Relaxed structures: CdTiTeO6

The Ti and Te atoms of CdTiTeO6 were arranged in different patterns on the sites that they share. All patterns used one cell of 18 atoms with 4 of these sites, and the atoms and the lattice relaxed.

CdTiTeO6 (P312), relaxed in r2SCAN (VASP):
{"group": "P312", "cell": {"a": 5.167, "c": 4.812}, "sites": [["Cd", "1a", 0, 0, 0], ["O", "6l", 0.3732, 0.0064, 0.2807], ["Te", "1f", "2/3", "1/3", 0.5], ["Ti", "1d", "1/3", "2/3", 0.5]]}

CdTiTeO6 (P312), relaxed in PBEsol (VASP):
{"group": "P312", "cell": {"a": 5.171, "c": 4.793}, "sites": [["Cd", "1a", 0, 0, 0], ["O", "6l", 0.3713, 0.0035, 0.2785], ["Te", "1f", "2/3", "1/3", 0.5], ["Ti", "1d", "1/3", "2/3", 0.5]]}

CdTiTeO6 (P-31c), relaxed in PBEsol (VASP):
{"group": "P-31c", "cell": {"a": 5.172, "c": 9.581}, "sites": [["Cd", "2b", 0, 0, 0], ["O", "12i", 0.0036, 0.3714, 0.6391], ["Te", "2d", "1/3", "2/3", 0.75], ["Ti", "2c", "1/3", "2/3", 0.25]]}

CdTiTeO6 (P-31m), relaxed in PBEsol (VASP):
{"group": "P-31m", "cell": {"a": 5.257, "c": 9.671}, "sites": [["Cd", "2e", 0, 0, 0.1889], ["O", "6k", 0, 0.3708, 0.3885], ["O", "6k", 0, 0.3796, 0.8899], ["Te", "2d", "1/3", "2/3", 0.5], ["Ti", "2c", "1/3", "2/3", 0]]}
